Relaxed point defects in CeBa2O4 (Pbam)

Each is one defect in a periodic cell, named by the atoms that it adds and removes. Nearby atoms may have rearranged, and its site needn't be the most stable one. Unless it was free, the lattice is the bulk crystal's, which may come from another functional.

One O vacancy (Ba16Ce8O31, charge +2), loosely relaxed in r2SCAN:
55
Lattice="-6.4559 0 7.3889 -6.4559 0 -7.3889 0 -10.8884 0" pbc="T T T"
Ba -6.105 -7.225 -5.546
Ba -6.84 -3.465 -5.543
O -7.712 -0.453 -5.544
O -5.548 -1.892 -3.754
O -7.274 -8.915 -3.721
O -4.13 -7.492 -3.734
Ce -9.667 -5.421 -3.691
O -8.789 -3.412 -3.688
Ce -6.616 -0.053 -3.524
O -5.158 -10.414 -1.865
Ba -2.878 -8.933 -1.852
O -1.864 -5.944 -1.851
O -4.576 -4.951 -1.867
Ba -3.652 -1.97 -1.856
Ba -9.334 -8.933 -1.844
Ba -6.068 -7.378 -1.84
O -8.321 -5.945 -1.844
O -11.032 -4.952 -1.827
Ba -6.85 -3.551 -1.841
Ba -10.109 -1.971 -1.839
O -7.899 -0.487 -1.82
Ce -0.16 -0.052 -0.172
Ce -6.463 -10.884 0.048
O -7.317 -8.888 -0.001
O -0.822 -8.915 0.019
O -10.588 -7.492 0.037
O -4.061 -7.436 -0.005
Ce -9.677 -5.479 -0.006
Ce -3.211 -5.423 -0.007
O -8.776 -3.492 0.006
O -2.331 -3.412 -0.011
O -5.606 -1.987 0.015
O -12.004 -1.891 0.058
O -5.089 -10.4 1.849
Ba -2.815 -8.941 1.844
Ba -9.185 -8.847 1.844
Ba -5.997 -7.369 1.845
O -8.342 -6.048 1.842
O -1.859 -5.884 1.844
O -4.566 -4.96 1.844
O -11.016 -4.915 1.846
Ba -6.788 -3.574 1.846
Ba -9.966 -2.086 1.844
Ba -3.602 -1.919 1.844
O -7.878 -0.424 1.847
Ce -6.461 -10.884 3.645
O -7.317 -8.889 3.689
O -4.06 -7.434 3.697
Ce -9.675 -5.48 3.697
O -8.778 -3.492 3.684
O -5.605 -1.988 3.677
Ba -6.069 -7.38 5.531
Ba -6.85 -3.55 5.533
O -7.893 -0.489 5.512
O -5.157 -10.414 5.557

One Ba vacancy (Ba15Ce8O32, charge -2), loosely relaxed in r2SCAN:
55
Lattice="-6.4559 0 7.3889 -6.4559 0 -7.3889 0 -10.8884 0" pbc="T T T"
Ce -6.454 -0.034 -7.376
O -5.041 -10.579 -5.546
Ba -6.812 -3.744 -5.547
O -7.835 -0.397 -5.543
O -8.822 -3.418 -3.732
O -5.624 -2.068 -3.721
Ce -6.451 -0.039 -3.717
O -7.354 -8.997 -3.582
O -3.982 -7.426 -3.623
Ba -6.081 -7.345 -2.04
O -5.084 -10.465 -1.873
Ba -9.329 -9.002 -1.862
O -8.294 -5.853 -1.894
O -4.597 -4.887 -1.878
Ba -6.87 -3.479 -1.853
Ba -3.644 -1.959 -1.858
Ba -2.871 -9 -1.835
O -1.846 -5.855 -1.801
O -11.055 -4.887 -1.814
Ba -10.099 -1.96 -1.843
O -7.81 -0.561 -1.823
O -0.904 -8.997 -0.122
O -10.428 -7.423 -0.085
O -4.135 -7.412 -0.064
Ce -6.466 -10.877 0.019
O -7.339 -8.897 -0.049
Ce -9.657 -5.436 0.013
Ce -3.289 -5.417 -0.005
O -8.774 -3.431 -0.02
O -2.369 -3.418 0.033
O -12.083 -2.062 0.019
O -5.556 -1.982 0.024
O -5.094 -10.331 1.848
Ba -9.504 -8.862 1.839
Ba -2.541 -8.685 1.84
Ba -6.05 -7.477 1.845
O -8.28 -5.946 1.843
O -2.024 -5.936 1.85
O -10.855 -4.747 1.845
Ba -6.831 -3.488 1.843
Ba -10.086 -1.988 1.841
Ba -3.566 -1.834 1.846
O -7.804 -0.504 1.849
O -4.676 -4.981 1.851
Ce -6.464 -10.873 3.676
O -7.344 -8.895 3.734
Ce -9.661 -5.44 3.677
Ce -3.289 -5.414 3.703
O -8.776 -3.435 3.708
O -5.558 -1.982 3.666
O -4.131 -7.412 3.753
Ba -6.871 -3.482 5.546
O -7.814 -0.564 5.504
O -5.081 -10.465 5.56
Ba -6.081 -7.35 5.729

One Ce vacancy (Ba16Ce7O32, charge -4), loosely relaxed in r2SCAN:
55
Lattice="-6.4559 0 7.3889 -6.4559 0 -7.3889 0 -10.8884 0" pbc="T T T"
Ba -6.087 -7.451 -5.549
Ba -6.826 -3.435 -5.547
O -4.852 -10.348 -5.025
O -8.063 -0.533 -5.023
Ce -6.456 -10.887 -3.677
Ce -3.229 -5.443 -3.691
O -7.315 -8.808 -3.65
O -4.031 -7.44 -3.618
O -8.882 -3.445 -3.618
O -5.599 -2.077 -3.649
Ba -9.255 -8.898 -1.868
O -1.794 -5.813 -1.909
O -11.119 -5.07 -1.911
Ba -3.657 -1.986 -1.87
Ba -2.775 -9.075 -1.844
Ba -6.038 -7.355 -1.844
O -8.334 -5.905 -1.811
O -4.579 -4.979 -1.808
Ba -6.874 -3.529 -1.843
Ba -10.139 -1.809 -1.846
O -5.073 -10.429 -1.736
O -7.841 -0.456 -1.737
Ce -6.458 -10.886 0.001
O -7.291 -8.814 -0.001
O -1.136 -8.346 0
O -10.54 -7.413 0
O -4.145 -7.429 0.001
Ce -3.125 -5.53 -0.001
Ce -9.79 -5.356 -0.003
O -8.769 -3.457 0
O -2.374 -3.472 0.001
O -11.776 -2.539 0.001
O -5.622 -2.069 0
O -5.072 -10.428 1.737
O -7.842 -0.456 1.737
Ba -2.774 -9.075 1.845
Ba -6.039 -7.355 1.844
O -8.337 -5.904 1.809
O -4.578 -4.98 1.81
Ba -6.871 -3.528 1.844
Ba -10.14 -1.806 1.846
Ba -9.254 -8.9 1.868
O -1.796 -5.814 1.91
O -11.116 -5.072 1.91
Ba -3.658 -1.985 1.87
O -4.031 -7.44 3.618
O -8.882 -3.446 3.616
O -7.314 -8.808 3.65
Ce -3.229 -5.443 3.695
O -5.598 -2.078 3.651
Ce -6.456 0.001 3.676
O -4.85 -10.35 5.024
O -8.062 -0.534 5.025
Ba -6.086 -7.45 5.548
Ba -6.827 -3.433 5.549

One interstitial O atom (Ba16Ce8O33, charge -2), relaxed in r2SCAN:
57
Lattice="-6.4559 0 7.3889 -6.4559 0 -7.3889 0 -10.8884 0" pbc="T T T"
Ba -6.069 -7.379 -5.495
Ba -6.839 -3.478 -5.548
O -7.805 -0.479 -5.526
O -5.258 -10.125 -5.236
Ce -6.509 -10.877 -3.671
O -4.095 -7.409 -3.663
O -8.804 -3.441 -3.705
O -5.551 -2.014 -3.711
O -7.425 -8.843 -3.627
O -11.059 -4.96 -1.861
Ba -6.848 -3.477 -1.857
Ba -3.598 -1.903 -1.865
O -7.747 -0.58 -1.865
O -5.061 -10.386 -1.792
Ba -9.361 -9.033 -1.777
Ba -2.798 -8.966 -1.839
Ba -6.09 -7.38 -1.845
O -8.308 -5.879 -1.836
O -1.865 -5.917 -1.844
O -4.602 -4.949 -1.849
Ba -10.081 -1.85 -1.8
Ce -12.594 -10.784 -0.004
O -10.312 -10.797 -0.004
O -7.29 -8.878 -0.005
O -0.779 -8.859 -0.004
O -10.596 -7.387 -0.004
O -4.094 -7.434 -0.005
Ce -9.696 -5.419 -0.005
Ce -3.241 -5.433 -0.004
O -8.824 -3.425 -0.006
O -2.382 -3.446 -0.007
O -12.143 -2.049 -0.004
O -5.547 -2.014 -0.005
Ce -6.439 -0.008 -0.007
O -5.062 -10.387 1.781
Ba -9.362 -9.035 1.769
Ba -2.8 -8.966 1.832
Ba -6.089 -7.381 1.835
O -8.307 -5.881 1.824
O -1.864 -5.919 1.833
O -4.603 -4.949 1.838
Ba -6.847 -3.478 1.845
Ba -10.079 -1.85 1.791
O -11.058 -4.959 1.85
Ba -3.597 -1.903 1.85
O -7.743 -0.58 1.853
O -7.424 -8.842 3.616
Ce -6.509 -10.876 3.664
O -4.095 -7.408 3.655
Ce -9.679 -5.434 3.689
Ce -3.224 -5.432 3.687
O -8.803 -3.443 3.693
O -5.55 -2.014 3.699
O -5.254 -10.13 5.227
Ba -6.07 -7.377 5.485
Ba -6.839 -3.478 5.537
O -7.807 -0.479 5.514

One interstitial Ba atom (Ba17Ce8O32, charge +2), relaxed in r2SCAN:
57
Lattice="-6.4559 0 7.3889 -6.4559 0 -7.3889 0 -10.8884 0" pbc="T T T"
O -5.065 -10.379 -5.551
Ba -6.063 -7.389 -5.565
Ba -6.874 -3.545 -5.576
O -7.832 -0.49 -5.548
O -7.253 -8.867 -3.751
O -8.757 -3.494 -3.784
Ce -6.457 -0.001 -3.698
O -4.154 -7.388 -3.615
Ce -3.228 -5.441 -3.628
O -5.655 -2.02 -3.649
Ba -9.193 -8.627 -2.084
Ba -10.163 -2.251 -2.078
O -8.353 -5.976 -1.877
O -11.012 -4.91 -1.874
O -5.085 -10.397 -1.85
Ba -2.842 -8.965 -1.819
Ba -6.033 -7.341 -1.822
O -1.863 -5.946 -1.824
O -4.589 -4.938 -1.822
Ba -6.848 -3.5 -1.836
Ba -3.616 -1.922 -1.819
O -7.855 -0.501 -1.848
Ba -9.696 -10.87 -0.002
Ce -6.345 -10.848 -0.004
O -7.445 -8.953 -0.006
O -0.892 -8.916 -0.007
O -10.48 -7.479 -0.005
O -4.099 -7.458 -0.004
Ce -9.683 -5.443 -0.007
Ce -3.225 -5.442 -0.007
O -8.881 -3.415 -0.006
O -2.351 -3.427 -0.007
O -5.568 -1.972 -0.007
O -11.922 -1.93 -0.006
Ce -0.123 -0.042 -0.004
O -5.084 -10.398 1.841
Ba -2.842 -8.966 1.809
Ba -6.034 -7.34 1.812
O -1.866 -5.945 1.813
O -4.588 -4.938 1.812
Ba -6.847 -3.497 1.825
Ba -3.616 -1.923 1.807
O -7.851 -0.505 1.834
O -8.355 -5.977 1.865
O -11.009 -4.908 1.863
Ba -9.192 -8.626 2.074
Ba -10.166 -2.251 2.066
O -4.153 -7.389 3.606
Ce -3.228 -5.441 3.62
O -5.653 -2.019 3.64
O -7.251 -8.866 3.741
Ce -6.454 0.001 3.69
O -8.757 -3.493 3.772
O -5.062 -10.38 5.538
O -7.832 -0.489 5.537
Ba -6.062 -7.39 5.554
Ba -6.872 -3.544 5.565

One interstitial Ce atom (Ba16Ce9O32, charge +4), loosely relaxed in r2SCAN:
57
Lattice="-6.4559 0 7.3889 -6.4559 0 -7.3889 0 -10.8884 0" pbc="T T T"
Ba -6.051 -7.338 -5.584
Ba -6.897 -3.571 -5.563
O -7.781 -0.487 -5.482
O -7.193 -8.929 -3.78
O -8.769 -3.473 -3.764
Ce -6.476 -0.012 -3.678
O -4.157 -7.393 -3.621
Ce -3.235 -5.431 -3.631
O -5.7 -1.959 -3.631
Ba -9.166 -8.562 -2.078
Ba -10.193 -2.293 -2.021
O -5.131 -10.395 -1.905
O -8.346 -5.957 -1.887
O -11.02 -4.935 -1.871
Ba -2.832 -8.953 -1.819
Ba -6.014 -7.325 -1.827
O -1.877 -5.959 -1.824
O -4.583 -4.925 -1.819
Ba -6.852 -3.552 -1.821
Ba -3.618 -1.932 -1.828
O -11.205 -10.482 -1.551
O -8.15 -0.407 -1.561
Ce -9.657 -10.802 -0.019
Ce -6.32 -10.804 -0.002
O -7.468 -8.962 -0.006
O -0.849 -8.982 -0.004
O -10.47 -7.5 -0.005
O -4.098 -7.481 -0.006
Ce -9.684 -5.463 0.002
Ce -3.228 -5.444 -0.002
O -8.876 -3.447 -0.006
O -2.359 -3.414 -0.007
O -11.969 -1.964 -0.005
O -5.606 -1.909 -0.003
Ce -0.13 -0.094 -0.002
O -11.191 -10.476 1.506
O -8.166 -0.415 1.514
Ba -2.836 -8.949 1.809
Ba -6.012 -7.321 1.816
O -1.875 -5.964 1.814
O -4.588 -4.92 1.81
Ba -6.859 -3.546 1.814
Ba -3.614 -1.935 1.817
O -5.129 -10.395 1.902
O -8.341 -5.959 1.877
O -11.026 -4.935 1.862
Ba -10.195 -2.286 2.011
Ba -9.166 -8.571 2.068
O -4.162 -7.392 3.612
Ce -3.237 -5.432 3.612
O -5.697 -1.955 3.623
Ce -6.437 -10.883 3.707
O -7.192 -8.926 3.769
O -8.772 -3.47 3.753
O -7.779 -0.488 5.478
Ba -6.056 -7.333 5.576
Ba -6.896 -3.566 5.552

Ba in place of one Ce atom (Ba17Ce7O32, charge -2), relaxed in r2SCAN:
56
Lattice="-6.4559 0 7.3889 -6.4559 0 -7.3889 0 -10.8884 0" pbc="T T T"
Ba -6.095 -7.373 -5.533
Ba -6.817 -3.518 -5.533
O -4.941 -10.403 -5.222
O -7.972 -0.484 -5.222
O -7.313 -8.832 -3.666
O -4.081 -7.43 -3.665
Ce -3.229 -5.446 -3.694
O -8.832 -3.46 -3.667
O -5.6 -2.057 -3.666
Ce -6.456 -0.001 -3.651
Ba -2.835 -8.973 -1.872
Ba -9.273 -8.933 -1.868
O -1.841 -5.868 -1.882
O -11.071 -5.019 -1.881
Ba -3.641 -1.956 -1.869
Ba -10.078 -1.917 -1.872
O -5.086 -10.411 -1.781
Ba -6.063 -7.359 -1.837
O -8.328 -5.929 -1.822
O -4.585 -4.96 -1.823
Ba -6.851 -3.53 -1.836
O -7.826 -0.479 -1.782
O -7.315 -8.852 -0.002
O -1.05 -8.53 -0.004
O -10.569 -7.454 -0.001
O -4.131 -7.411 -0.002
Ce -3.185 -5.465 -0.004
Ce -9.728 -5.424 -0.004
O -8.782 -3.48 -0.001
O -2.342 -3.433 -0.002
O -11.862 -2.359 -0.001
O -5.597 -2.038 -0.002
Ce -6.456 -0.001 -0.002
O -5.086 -10.41 1.777
Ba -6.063 -7.358 1.832
O -8.33 -5.928 1.818
O -4.583 -4.96 1.82
Ba -6.848 -3.53 1.832
O -7.828 -0.478 1.776
Ba -2.833 -8.974 1.867
Ba -9.272 -8.934 1.865
O -1.844 -5.869 1.878
O -11.068 -5.022 1.879
Ba -3.64 -1.954 1.864
Ba -10.079 -1.915 1.868
Ce -6.456 0 3.646
O -7.313 -8.832 3.662
O -4.08 -7.429 3.661
Ce -3.228 -5.444 3.695
O -8.832 -3.461 3.661
O -5.599 -2.057 3.662
O -4.94 -10.406 5.216
O -7.973 -0.485 5.216
Ba -6.092 -7.372 5.529
Ba -6.82 -3.514 5.53
Ba -6.457 -0.001 7.386

Ce in place of one Ba atom (Ba15Ce9O32, charge +2), loosely relaxed in r2SCAN:
56
Lattice="-6.4559 0 7.3889 -6.4559 0 -7.3889 0 -10.8884 0" pbc="T T T"
O -5.065 -10.407 -5.543
Ce -6.046 -7.387 -5.546
O -7.921 -6.109 -5.545
Ba -6.829 -3.499 -5.545
O -7.779 -0.448 -5.542
O -7.126 -8.656 -3.954
O -4.367 -7.462 -3.902
Ce -6.412 -10.852 -3.709
Ce -9.643 -5.479 -3.661
Ce -3.304 -5.459 -3.714
O -8.796 -3.504 -3.686
O -5.573 -1.966 -3.683
O -5.087 -10.359 -1.877
Ba -2.847 -8.929 -1.863
O -1.949 -6.017 -1.928
O -11.049 -5.006 -1.853
Ba -10.057 -1.914 -1.856
O -7.832 -0.367 -1.924
Ba -9.302 -8.929 -1.838
Ba -6.091 -7.366 -1.834
O -8.396 -6.012 -1.771
O -4.595 -5.007 -1.837
Ba -6.833 -3.522 -1.836
Ba -3.603 -1.914 -1.844
Ce -12.87 -10.853 0.01
Ce -6.451 -10.875 -0.002
O -7.34 -8.884 0
O -4.056 -7.452 0.003
Ce -9.757 -5.46 0.017
Ce -3.187 -5.479 -0.035
O -8.866 -3.488 0.019
O -2.342 -3.503 -0.014
O -12.029 -1.965 -0.017
O -5.597 -1.994 -0.011
O -10.822 -7.465 0.203
O -0.67 -8.657 0.25
O -5.115 -10.402 1.849
Ba -9.264 -8.98 1.846
Ba -2.834 -8.969 1.845
Ba -6.062 -7.367 1.845
O -8.416 -5.949 1.846
O -11.266 -5.202 1.842
O -4.479 -4.997 1.849
Ba -6.844 -3.534 1.846
Ba -10.055 -1.886 1.845
Ba -3.611 -1.949 1.847
O -7.804 -0.495 1.847
Ce -6.451 -10.876 3.694
O -7.34 -8.884 3.689
O -4.057 -7.45 3.689
O -8.866 -3.489 3.671
O -5.599 -1.996 3.705
Ba -6.092 -7.364 5.523
Ba -6.833 -3.527 5.529
O -5.087 -10.36 5.564
O -7.833 -0.369 5.614
